Relaxed structures from a DFT study of an O vacancy in amorphous In2O3

They can include metastable forms and reference structures, such as a clean host or a free molecule. Learned potentials proposed many of the starting structures, and made any amorphous part.

A periodic cell (In72O107), relaxed in HSE06:
179
Lattice="13.4645 0 0 0 13.4645 0 0 0 13.4645" pbc="T T T"
In 7.139 0.089 0.119
O 0.611 4.24 0.082
O 2.884 2.007 0.249
In 0.061 6.391 0.178
O 4.336 7.702 0.17
In 0.896 0.581 0.297
O 8.452 1.74 0.293
In 7.854 5.238 0.333
In 3.915 0.001 0.53
In 10.418 1.047 0.482
In 4.819 3.028 0.504
In 10.486 7.71 0.496
O 5.606 12.013 0.547
In 9.099 10.659 0.623
In 6.405 7.877 0.775
In 3.344 6.045 0.895
O 12.375 0.401 1.079
O 11.425 2.983 1.123
O 11.742 6.178 1.121
O 2.079 12.531 1.061
O 8.625 7.033 1.314
O 9.969 12.527 1.251
O 6.133 5.874 1.479
O 13.012 10.769 1.685
O 2.217 9.185 1.901
O 10.422 9.351 1.861
O 3.513 4.206 1.977
O 1.338 5.999 1.95
In 1.392 3.835 2.06
O 8.906 4.413 2.136
O 0.984 1.794 2.223
O 6.053 3.009 2.227
O 7.249 0.387 2.261
In 11.055 4.678 2.343
O 5.799 9.151 2.323
In 8.163 2.489 2.39
In 11.777 12.301 2.373
O 4.089 0.78 2.494
In 5.951 11.215 2.478
O 8.072 11.03 2.6
In 1.717 11.154 2.564
O 10.016 1.364 2.754
In 12.316 1.818 2.772
In 5.253 4.99 3.13
O 3.8 6.764 3.074
In 3.945 8.882 3.137
In 12.313 9.365 3.127
O 3.856 11.017 3.171
In 8.92 12.992 3.206
O 12.82 3.816 3.309
In 8.529 6.32 3.305
In 2.446 1.21 3.714
In 5.734 1.224 3.667
O 12.522 0.091 3.848
In 1.79 6.956 3.773
O 10.487 5.903 3.921
In 9.22 9.73 3.883
O 10.468 11.588 3.937
O 13.394 7.84 4.078
O 1.914 12.705 4.134
O 5.939 12.455 4.223
O 8.04 8.112 4.269
O 0.159 10.687 4.343
O 7.459 2.228 4.432
O 6.936 5.632 4.375
O 1.877 3.02 4.584
O 10.982 8.938 4.63
O 4.92 3.956 4.889
O 2.623 8.744 4.865
In 3.869 12.183 4.92
O 4.231 0.827 5.237
In 0.071 3.793 5.303
In 11.615 7.068 5.273
O 1.704 5.578 5.385
In 0.072 12.6 5.363
O 8.663 13.184 5.364
O 5.579 9.926 5.575
In 6.936 4.028 5.653
In 6.7 8.178 5.794
In 3.187 4.107 5.893
In 0.675 9.333 5.869
In 6.882 11.672 5.883
O 8.553 10.517 5.95
In 10.259 11.912 6.047
O 12.051 2.643 6.245
O 12.579 5.363 6.199
In 8.533 1.583 6.275
O 9.043 3.603 6.334
O 1.094 0.48 6.575
O 5.006 7.341 6.709
In 3.848 9.174 6.684
O 12.897 7.897 6.85
O 3.341 11.397 6.75
O 11.912 12.957 6.773
In 10.861 4.321 6.888
O 10.261 6.528 6.94
O 6.641 2.365 6.991
In 1.161 6.472 7.222
In 4.886 1.16 7.296
O 3.71 2.823 7.391
O 0.458 10.932 7.367
O 6.879 5.179 7.504
O 1.95 8.481 7.459
O 6.09 12.727 7.482
O 7.762 8.313 7.594
O 10.684 10.633 7.646
In 13 1.423 7.685
O 2.959 5.342 7.848
In 8.48 6.43 7.946
In 1.855 12.624 8.004
O 0.705 3.248 8.145
O 8.916 0.879 8.178
In 4.933 5.999 8.297
In 8.858 9.918 8.253
In 11.758 7.142 8.542
O 4.649 9.649 8.567
In 12.171 11.684 8.633
O 3.651 0.088 8.683
In 4.611 11.66 8.735
In 6.958 3.335 8.853
O 11.142 4.976 8.888
In 2.633 3.452 8.993
O 0.306 6.314 9.109
In 1.116 9.614 9.093
O 0.12 13.285 9.135
O 8.263 11.597 9.305
In 7.307 13.395 9.323
O 5.949 1.53 9.427
O 11.98 2.1 9.468
In 13.003 4.236 9.603
O 2.37 11.262 9.578
O 5.475 4.498 9.688
In 10.02 1.458 9.857
O 8.752 3.37 9.959
O 8.486 6.415 9.952
O 12.763 10.114 10.032
O 10.98 12.82 10.144
O 4.233 6.714 10.273
O 9.445 9.451 10.288
O 2.234 8.504 10.413
In 4.363 8.822 10.431
O 5.639 12.348 10.512
O 3.251 2.419 10.632
O 1.538 4.504 10.607
In 1.993 6.513 10.632
In 4.484 0.78 10.782
In 9.991 5.262 10.846
O 6.368 9.231 10.836
In 11.341 8.604 10.905
In 12.69 0.468 10.965
O 8.357 0.799 11.03
In 9.508 11.563 10.996
In 8.037 8.076 11.316
O 12.034 4.793 11.415
In 5.41 5.369 11.57
In 2.134 11.591 11.62
In 8.087 2.721 11.911
O 11.057 1.597 12.016
O 9.932 7.292 12.005
O 3.162 13.243 12.039
O 0.381 1.885 12.146
O 3.989 10.202 12.053
In 6.101 10.862 12.122
In 2.149 3.241 12.204
O 0.123 12.506 12.245
O 6.856 6.651 12.407
O 10.691 10.605 12.519
O 9.282 4.341 12.562
O 1.226 10.089 12.625
O 8.025 11.909 12.573
In 12.288 3.262 12.732
O 6.492 3.837 12.702
O 3.826 4.645 12.763
O 1.833 6.922 12.766
O 5.469 1.165 12.916
O 12.352 8.335 12.888
In 12.754 10.557 12.955
In 2.709 8.915 13.289
O 7.612 9.353 13.271

A periodic cell (In72O107), relaxed in r2SCAN:
179
Lattice="13.4645 0 0 0 13.4645 0 0 0 13.4645" pbc="T T T"
O 0.546 4.323 0.114
O 8.421 1.693 0.218
O 2.809 1.994 0.177
In 7.097 0.049 0.254
In 0.892 0.725 0.325
In 7.743 5.119 0.295
In 10.415 1.006 0.414
In 13.386 6.507 0.352
In 4.746 3.042 0.481
O 6.885 9.733 0.542
In 3.873 0.013 0.569
O 11.393 5.766 0.624
In 10.394 7.667 0.675
O 5.535 12.072 0.655
O 4.171 7.988 0.754
In 8.845 10.636 0.81
In 3.283 6.047 0.935
In 6.323 7.772 0.982
O 12.434 8.249 1.026
O 2.017 12.514 0.952
O 12.344 0.304 1.061
O 11.374 2.866 1.119
O 8.442 6.981 1.326
O 9.901 12.502 1.284
O 5.916 5.728 1.397
O 13.017 10.961 1.661
O 3.439 4.145 1.941
O 1.9 9.238 1.894
O 10.075 9.409 1.87
In 1.308 3.83 2.115
O 8.816 4.394 2.138
O 1.26 5.967 2.077
O 6.007 2.98 2.217
O 7.25 0.446 2.326
O 0.936 1.769 2.261
In 11.004 4.603 2.264
In 8.129 2.463 2.428
O 3.979 0.818 2.518
In 5.967 10.921 2.46
In 11.698 12.285 2.503
In 1.656 11.239 2.553
O 9.987 1.362 2.827
In 12.264 1.78 2.815
In 12.611 9.168 2.846
In 3.737 8.772 2.911
O 8.01 11.056 2.85
O 5.853 8.736 2.961
O 3.88 10.909 2.99
In 5.154 4.863 3.129
O 3.768 6.623 3.202
O 12.761 3.81 3.306
In 8.552 6.293 3.334
In 8.876 13.002 3.286
In 5.674 1.17 3.655
In 2.373 1.194 3.843
O 10.538 5.917 3.797
O 12.59 0.08 3.901
In 1.815 6.832 3.913
In 9.34 9.749 3.987
O 10.425 11.684 4.078
O 0.042 7.793 4.211
O 0.183 10.666 4.22
O 5.92 12.399 4.2
O 1.979 12.634 4.151
O 6.806 5.753 4.344
O 11.192 8.971 4.388
O 7.334 2.255 4.49
O 1.839 3.08 4.543
O 8.296 8.033 4.475
O 2.671 8.767 4.833
In 3.926 12.039 4.83
O 4.883 3.937 4.97
In 6.301 7.978 4.955
O 4.184 0.769 5.215
In 11.614 7.132 5.188
In 0.022 3.867 5.334
In 0.111 12.508 5.409
O 8.537 13.178 5.409
O 1.603 5.515 5.519
O 5.602 9.938 5.557
In 6.874 4.094 5.702
In 0.683 9.332 5.778
In 6.906 11.597 5.884
In 3.119 4.076 5.971
O 8.637 10.503 6.096
O 11.976 2.697 6.198
O 12.436 5.437 6.171
In 10.226 12.104 6.186
In 8.399 1.56 6.326
O 8.913 3.573 6.267
O 1.21 0.544 6.447
O 5.028 7.337 6.506
In 10.697 4.39 6.735
In 3.919 9.182 6.657
O 10.073 6.593 6.784
O 3.469 11.457 6.778
O 11.975 13.097 6.807
O 12.875 7.978 6.853
O 6.55 2.334 7.125
In 4.817 1.111 7.175
O 0.557 11.067 7.179
In 1.168 6.536 7.314
O 3.629 2.759 7.433
O 1.988 8.522 7.402
In 13.086 1.474 7.548
O 6.916 5.251 7.559
O 10.828 10.728 7.6
O 6.206 12.719 7.559
O 2.992 5.436 7.839
In 8.269 6.974 7.881
In 1.982 12.7 7.935
O 0.779 3.38 7.99
O 8.988 0.64 8.113
In 4.99 6.081 8.197
In 9.106 9.758 8.2
In 11.596 7.084 8.284
O 4.732 9.609 8.577
In 12.329 11.73 8.597
O 11.038 4.992 8.733
O 3.81 0.137 8.751
In 4.681 11.637 8.771
In 6.863 3.408 8.897
O 0.026 6.379 9.042
In 2.749 3.639 9.076
In 1.278 9.577 9.08
O 0.298 13.375 9.069
O 12.05 2.141 9.332
In 12.951 4.206 9.448
O 10.428 8.379 9.387
In 7.42 13.185 9.369
O 2.472 11.266 9.519
O 8.539 11.297 9.549
O 5.129 4.339 9.565
In 10.123 1.397 9.742
O 8.767 3.172 9.852
O 8.414 6.284 9.915
O 12.902 10.071 9.859
O 6.408 1.64 10.063
O 5.086 6.89 10.107
O 11.203 12.893 10.083
O 2.352 8.249 10.3
In 4.448 8.788 10.454
O 5.754 12.306 10.53
O 1.428 4.64 10.575
In 9.864 4.909 10.585
O 3.175 2.426 10.672
In 4.571 0.878 10.832
In 12.83 0.66 10.862
In 1.114 6.718 10.926
O 8.666 0.46 11.014
O 6.493 9.288 11.03
In 11.517 8.862 11.111
O 11.858 4.607 11.188
In 7.91 7.822 11.243
In 9.641 11.967 11.194
In 5.35 5.306 11.467
In 2.188 11.622 11.572
In 7.874 2.483 11.766
O 12.81 7.386 11.801
O 11.081 1.606 11.952
O 3.375 13.152 12.011
O 3.913 10.126 12.058
O 0.315 12.726 12.146
O 0.338 2.038 12.157
In 2.062 3.376 12.197
O 9.727 8.186 12.222
O 11 10.68 12.247
In 6.009 10.875 12.291
O 9.074 4.242 12.403
O 1.065 10.08 12.39
O 6.742 6.649 12.521
O 6.38 3.786 12.593
O 3.769 4.718 12.741
O 8.044 11.835 12.705
In 12.194 3.399 12.758
O 5.484 1.186 12.982
O 1.866 6.962 12.972
In 12.866 11.078 13.058
In 2.517 8.962 13.313

A periodic cell (In72O107), relaxed in HSE06:
179
Lattice="13.4645 0 0 0 13.4645 0 0 0 13.4645" pbc="T T T"
O 0.538 4.322 0.089
O 8.408 1.679 0.206
O 2.816 2.005 0.17
In 7.083 0.05 0.264
In 0.885 0.721 0.321
In 7.732 5.126 0.295
In 13.367 6.531 0.345
In 10.4 1.017 0.428
In 4.743 3.051 0.49
In 3.876 0.025 0.565
O 11.39 5.814 0.646
O 6.857 9.731 0.56
In 10.384 7.696 0.669
O 5.53 12.072 0.668
O 4.161 7.971 0.76
In 8.795 10.662 0.84
In 3.259 6.05 0.937
In 6.305 7.773 0.995
O 12.428 8.279 1.022
O 2.026 12.55 0.977
O 12.338 0.33 1.072
O 11.373 2.882 1.1
O 8.437 6.981 1.313
O 9.901 12.509 1.287
O 5.934 5.738 1.425
O 13.014 10.979 1.659
O 10.027 9.421 1.844
O 3.424 4.159 1.94
O 1.926 9.279 1.884
In 1.289 3.84 2.063
O 8.808 4.386 2.121
O 1.234 5.959 2.077
O 0.94 1.792 2.243
O 5.992 2.988 2.227
In 10.99 4.61 2.239
O 7.253 0.456 2.332
In 8.111 2.472 2.436
O 3.994 0.829 2.514
In 5.945 10.921 2.482
In 11.694 12.296 2.491
In 1.668 11.262 2.558
O 9.973 1.373 2.805
In 12.263 1.779 2.792
In 12.647 9.176 2.841
In 3.715 8.77 2.934
O 7.988 11.075 2.86
O 5.819 8.742 2.977
O 3.872 10.91 3.037
In 5.146 4.875 3.134
O 3.734 6.623 3.19
O 12.744 3.793 3.284
In 8.543 6.3 3.312
In 8.88 13.014 3.286
In 5.68 1.163 3.656
In 2.382 1.218 3.796
O 10.523 5.934 3.753
O 12.585 0.085 3.887
In 1.801 6.798 3.924
In 9.346 9.752 3.97
O 10.421 11.685 4.057
O 1.979 12.675 4.142
O 0.057 7.8 4.19
O 0.217 10.67 4.22
O 5.908 12.398 4.222
O 6.825 5.75 4.342
O 11.195 8.956 4.34
O 8.282 8.05 4.431
O 7.316 2.263 4.495
O 1.829 3.057 4.577
In 3.911 12.076 4.843
O 2.675 8.734 4.855
O 4.881 4.007 4.993
In 6.314 7.991 4.968
O 4.194 0.791 5.213
In 11.616 7.124 5.151
In 0.003 3.856 5.297
In 0.112 12.521 5.401
O 8.562 13.196 5.405
O 1.597 5.503 5.544
O 5.628 9.928 5.59
In 6.882 4.108 5.707
In 0.702 9.329 5.776
In 6.909 11.596 5.888
In 3.112 4.058 5.975
O 12.39 5.409 6.087
O 8.642 10.52 6.074
O 12.01 2.699 6.232
In 10.234 12.092 6.16
In 8.377 1.558 6.334
O 8.919 3.555 6.263
O 1.195 0.519 6.482
O 5.063 7.352 6.537
In 10.697 4.377 6.735
In 3.94 9.184 6.667
O 10.088 6.586 6.781
O 12.914 7.934 6.815
O 3.473 11.461 6.771
O 11.972 13.081 6.79
O 6.537 2.338 7.129
In 4.805 1.118 7.176
O 0.557 11.063 7.157
In 1.225 6.554 7.331
O 3.628 2.763 7.443
O 2.005 8.536 7.416
In 13.085 1.459 7.571
O 6.942 5.256 7.564
O 10.81 10.746 7.6
O 6.211 12.713 7.561
O 3.015 5.422 7.845
In 8.305 6.978 7.899
In 1.971 12.682 7.942
O 8.948 0.666 8.132
O 0.778 3.336 8.066
In 5.014 6.065 8.206
In 11.626 7.065 8.248
In 9.113 9.752 8.198
O 4.704 9.632 8.596
In 12.329 11.715 8.585
O 3.809 0.133 8.74
O 11.052 4.982 8.724
In 4.686 11.65 8.768
In 6.875 3.386 8.901
O 0.046 6.357 9.021
In 2.72 3.625 9.073
In 1.299 9.577 9.094
O 0.284 13.35 9.078
O 12.032 2.112 9.345
O 10.49 8.369 9.35
In 7.421 13.173 9.384
In 12.942 4.195 9.459
O 2.463 11.275 9.528
O 5.189 4.348 9.578
O 8.544 11.285 9.556
In 10.115 1.375 9.742
O 12.921 10.062 9.833
O 8.762 3.162 9.865
O 8.454 6.307 9.928
O 6.411 1.631 10.089
O 5.049 6.877 10.111
O 11.197 12.877 10.077
O 2.35 8.241 10.308
In 4.457 8.781 10.454
O 5.754 12.298 10.527
O 1.43 4.645 10.59
In 9.86 4.894 10.581
O 3.202 2.446 10.67
In 4.572 0.881 10.836
In 12.817 0.629 10.867
In 1.119 6.713 10.927
O 8.676 0.444 11.012
In 11.526 8.848 11.083
O 6.494 9.267 11.056
O 11.838 4.565 11.187
In 9.644 11.954 11.192
In 7.913 7.81 11.27
In 5.345 5.302 11.475
In 2.194 11.63 11.572
In 7.865 2.49 11.774
O 12.822 7.388 11.787
O 11.096 1.573 11.975
O 3.384 13.149 12.011
O 0.355 2.015 12.145
O 3.922 10.113 12.054
In 2.072 3.371 12.19
O 9.738 8.183 12.207
O 11.04 10.672 12.195
O 0.31 12.714 12.164
In 6.007 10.863 12.298
O 9.037 4.254 12.386
O 1.096 10.098 12.409
O 6.729 6.644 12.525
O 6.368 3.785 12.609
In 12.216 3.355 12.739
O 8.035 11.836 12.718
O 3.769 4.727 12.751
O 5.477 1.184 12.999
O 1.849 6.975 12.987
In 12.874 11.05 13.056
In 2.532 8.961 13.315

A periodic cell (In72O107), relaxed in r2SCAN:
179
Lattice="13.4645 0 0 0 13.4645 0 0 0 13.4645" pbc="T T T"
O 0.585 4.316 0.147
O 2.813 1.978 0.199
In 7.1 0.002 0.268
In 0.897 0.716 0.324
O 8.418 1.647 0.266
In 10.433 1.021 0.389
In 7.726 5.104 0.376
In 13.426 6.488 0.381
O 11.452 5.67 0.498
In 4.731 3.018 0.559
O 4.206 7.922 0.649
O 5.572 11.95 0.612
In 3.893 13.441 0.565
In 10.427 7.58 0.719
In 8.871 10.59 0.722
O 2.025 12.494 0.928
In 3.305 6.04 0.965
In 6.357 7.803 0.974
O 12.361 0.324 1.054
O 11.392 2.857 1.111
O 12.44 8.131 1.179
O 9.941 12.474 1.188
O 8.482 6.946 1.344
O 5.982 5.764 1.517
O 13.002 10.901 1.6
O 10.137 9.414 1.839
O 2.005 9.23 1.877
O 3.47 4.161 2.017
O 1.26 5.98 2.134
In 1.332 3.847 2.157
O 8.848 4.37 2.23
In 11.007 4.62 2.212
O 7.197 0.399 2.345
O 0.925 1.782 2.263
O 6.02 2.99 2.27
In 11.716 12.274 2.425
O 4.005 0.777 2.522
In 8.13 2.441 2.452
In 1.655 11.22 2.533
O 5.886 9.049 2.617
In 5.91 11.132 2.568
O 8.003 11.079 2.699
O 9.98 1.329 2.786
In 12.256 1.798 2.816
In 3.861 8.808 2.892
In 12.528 9.163 2.924
O 3.816 10.986 3.083
In 5.205 4.939 3.238
O 3.78 6.683 3.191
In 8.887 12.993 3.233
O 12.735 3.837 3.313
In 8.54 6.295 3.386
O 10.639 6.227 3.466
In 5.66 1.244 3.692
In 2.373 1.238 3.798
O 12.492 0.076 3.89
In 1.828 6.909 3.924
In 9.313 9.746 3.862
O 10.416 11.644 3.992
O 0.17 10.695 4.148
O 1.905 12.702 4.131
O 8.177 8.125 4.31
O 5.886 12.434 4.295
O 0.037 7.845 4.417
O 7.363 2.204 4.517
O 1.857 3.124 4.509
O 6.901 5.695 4.476
O 11.148 9.025 4.518
O 2.72 8.832 4.814
In 3.842 12.133 4.865
O 4.954 3.885 5.016
O 4.143 0.822 5.223
In 11.454 7.096 5.213
In 0.061 3.973 5.311
In 0.085 12.581 5.378
O 8.563 13.126 5.38
O 1.696 5.539 5.505
In 0.786 9.42 5.708
O 5.714 9.87 5.705
In 6.987 4.064 5.775
In 6.806 8.02 5.806
In 6.904 11.613 5.925
In 3.177 4.059 5.974
O 12.024 2.761 6.126
O 8.653 10.525 6.103
In 10.261 12.015 6.087
O 12.53 5.575 6.225
In 8.391 1.47 6.35
O 8.976 3.424 6.321
O 9.784 6.258 6.277
O 1.157 0.611 6.458
O 5.027 7.262 6.609
In 3.924 9.096 6.603
In 10.737 4.375 6.725
O 3.422 11.467 6.773
O 11.905 13.104 6.791
O 0.522 11.144 7.082
In 4.785 1.128 7.199
O 6.536 2.276 7.158
O 1.816 8.422 7.324
O 3.472 2.68 7.447
In 1.206 6.319 7.389
In 13.082 1.592 7.545
O 10.867 10.643 7.605
O 6.185 12.704 7.59
O 7.035 5.145 7.678
O 7.8 8.202 7.661
In 11.935 8.667 7.795
O 0.692 3.61 7.926
O 3.088 5.388 7.852
In 1.958 12.753 7.923
O 8.952 0.645 8.182
In 8.925 6.512 8.17
In 8.941 9.841 8.204
In 5.124 6.023 8.28
O 4.417 9.597 8.582
In 12.33 11.847 8.561
O 10.668 5.016 8.726
O 3.788 0.121 8.76
In 4.644 11.616 8.754
In 6.886 3.349 8.936
O 0.002 6.53 9.017
O 0.273 13.452 9.05
In 2.703 3.664 9.098
O 10.3 8.355 9.149
In 1.407 9.529 9.086
O 12.025 2.229 9.296
In 12.769 4.448 9.336
In 7.393 13.209 9.411
O 12.816 9.816 9.484
O 2.346 11.326 9.527
O 5.147 4.268 9.618
O 8.527 11.34 9.562
In 10.109 1.462 9.766
O 8.726 3.167 9.988
O 6.385 1.604 10.117
O 11.228 12.908 10.078
O 8.369 6.299 10.162
O 4.988 6.809 10.184
O 2.36 8.223 10.347
In 4.449 8.729 10.459
O 5.721 12.281 10.507
O 1.376 4.636 10.573
O 3.12 2.409 10.667
In 4.537 0.884 10.837
In 9.812 4.922 10.766
O 6.487 9.317 10.751
In 12.831 0.717 10.868
In 1.077 6.705 10.917
O 8.689 0.461 11.04
In 11.399 8.644 10.992
O 11.838 4.661 11.172
In 9.666 11.989 11.192
In 5.347 5.248 11.518
In 7.833 7.919 11.463
In 2.187 11.622 11.606
In 7.852 2.46 11.848
O 12.838 7.455 11.847
O 11.089 1.655 11.926
O 3.938 10.119 12.033
O 3.353 13.166 12.016
O 11.006 10.561 12.086
O 0.267 12.693 12.125
O 0.334 2.044 12.189
In 2.058 3.383 12.212
O 9.804 7.958 12.198
In 6.079 10.821 12.174
O 1.068 10.04 12.332
O 9.086 4.171 12.56
O 6.69 6.584 12.57
O 6.368 3.748 12.681
O 8.041 11.855 12.668
In 12.211 3.468 12.763
O 3.766 4.671 12.796
O 5.48 1.145 13.025
O 1.863 6.929 12.976
In 12.833 10.989 12.993
In 2.544 8.926 13.279
O 7.302 9.376 13.382

A periodic cell (In72O107), relaxed in HSE06:
179
Lattice="13.4645 0 0 0 13.4645 0 0 0 13.4645" pbc="T T T"
O 0.568 4.312 0.136
O 8.406 1.631 0.248
O 2.82 1.984 0.189
In 7.084 0.003 0.27
In 0.889 0.715 0.319
In 10.415 1.023 0.4
In 7.717 5.107 0.372
In 13.394 6.495 0.386
O 11.425 5.715 0.526
In 4.727 3.028 0.558
O 4.186 7.892 0.629
O 5.565 11.958 0.625
In 3.892 13.457 0.557
In 10.408 7.609 0.713
In 8.803 10.604 0.735
O 2.03 12.529 0.946
In 3.275 6.039 0.966
In 6.322 7.799 0.969
O 12.353 0.328 1.055
O 11.391 2.862 1.092
O 12.425 8.137 1.199
O 9.929 12.475 1.193
O 8.474 6.944 1.343
O 5.981 5.768 1.519
O 12.995 10.912 1.593
O 10.073 9.422 1.796
O 2.026 9.27 1.865
O 3.447 4.17 2.009
In 1.308 3.851 2.123
O 0.923 1.796 2.245
O 8.833 4.351 2.185
In 10.98 4.611 2.191
O 1.229 5.969 2.15
O 7.203 0.406 2.342
O 5.997 2.982 2.272
In 11.701 12.266 2.41
O 4.008 0.779 2.519
In 8.112 2.444 2.458
In 1.672 11.249 2.533
O 5.837 9.056 2.598
In 5.884 11.129 2.573
O 7.977 11.084 2.714
O 9.965 1.332 2.767
In 12.252 1.783 2.79
In 3.833 8.808 2.913
In 12.604 9.16 2.929
O 3.804 10.99 3.125
In 5.203 4.933 3.229
O 3.752 6.684 3.179
In 8.886 12.992 3.225
O 12.712 3.808 3.29
In 8.523 6.298 3.369
O 10.594 6.14 3.522
In 5.664 1.227 3.682
In 2.38 1.258 3.76
In 9.318 9.725 3.818
O 12.482 0.064 3.868
In 1.827 6.868 3.946
O 10.402 11.626 3.975
O 0.216 10.692 4.133
O 1.905 12.74 4.128
O 8.17 8.125 4.327
O 5.875 12.431 4.297
O 6.924 5.624 4.423
O 0.074 7.856 4.426
O 11.15 8.98 4.432
O 7.341 2.199 4.514
O 1.836 3.109 4.527
O 2.748 8.806 4.844
In 3.831 12.165 4.874
O 4.936 3.948 5.034
O 4.155 0.84 5.22
In 11.448 7.088 5.203
In 0.03 3.969 5.27
In 0.086 12.601 5.369
O 8.582 13.143 5.369
O 1.685 5.523 5.541
In 0.824 9.431 5.706
In 6.982 4.065 5.776
O 5.736 9.897 5.75
In 6.854 8.101 5.871
In 6.912 11.645 5.924
In 3.159 4.029 5.978
O 8.644 10.551 6.126
In 10.265 12.006 6.059
O 12.05 2.77 6.167
O 12.495 5.546 6.166
In 8.384 1.477 6.345
O 8.983 3.419 6.283
O 9.81 6.287 6.335
O 1.142 0.599 6.486
In 3.954 9.1 6.618
In 10.729 4.378 6.721
O 5.093 7.298 6.661
O 3.43 11.485 6.769
O 11.896 13.087 6.767
O 0.529 11.158 7.034
In 4.779 1.134 7.197
O 6.531 2.274 7.158
O 1.839 8.438 7.339
In 1.275 6.35 7.414
O 3.48 2.684 7.461
In 13.095 1.596 7.571
O 10.879 10.649 7.582
O 6.188 12.711 7.59
O 7.044 5.128 7.68
O 7.848 8.232 7.701
In 11.958 8.689 7.777
O 3.11 5.369 7.861
In 1.952 12.739 7.921
O 0.696 3.548 8.018
O 8.919 0.666 8.182
In 8.963 6.542 8.196
In 8.978 9.871 8.214
In 5.145 6 8.289
In 12.333 11.851 8.537
O 4.397 9.623 8.597
O 3.787 0.117 8.748
O 10.696 4.972 8.731
In 4.654 11.631 8.741
In 6.893 3.33 8.933
O 0.046 6.483 9.01
In 2.665 3.648 9.098
O 10.342 8.386 9.15
In 1.423 9.523 9.104
O 0.267 13.431 9.052
O 12.009 2.188 9.313
In 12.769 4.44 9.346
In 7.393 13.206 9.419
O 12.845 9.831 9.45
O 2.33 11.327 9.526
O 5.202 4.276 9.642
O 8.538 11.345 9.571
In 10.102 1.435 9.754
O 8.719 3.143 9.991
O 6.383 1.591 10.129
O 11.224 12.895 10.06
O 8.447 6.322 10.175
O 4.979 6.803 10.181
O 2.357 8.211 10.357
In 4.457 8.721 10.45
O 5.727 12.265 10.494
O 1.402 4.648 10.605
O 3.138 2.421 10.665
In 4.533 0.888 10.832
In 9.82 4.874 10.753
O 6.488 9.296 10.773
In 12.82 0.691 10.865
In 1.071 6.702 10.93
O 8.699 0.449 11.03
In 11.396 8.663 10.992
O 11.836 4.617 11.18
In 9.674 11.989 11.191
In 5.34 5.25 11.526
In 7.836 7.911 11.471
In 2.199 11.625 11.593
O 12.822 7.457 11.827
O 11.104 1.614 11.948
In 7.839 2.465 11.851
O 3.943 10.102 12.022
O 11.065 10.591 12.035
O 3.378 13.148 12.011
O 0.281 12.695 12.129
O 0.353 2.023 12.173
In 2.069 3.38 12.209
O 9.786 8.052 12.215
In 6.067 10.814 12.169
O 1.094 10.063 12.351
O 9.051 4.177 12.536
O 6.693 6.58 12.564
In 12.235 3.41 12.744
O 6.356 3.749 12.689
O 8.032 11.858 12.669
O 3.763 4.68 12.802
O 5.475 1.147 13.035
O 1.823 6.94 13.001
In 12.854 10.998 12.991
In 2.55 8.924 13.277
O 7.244 9.392 13.408
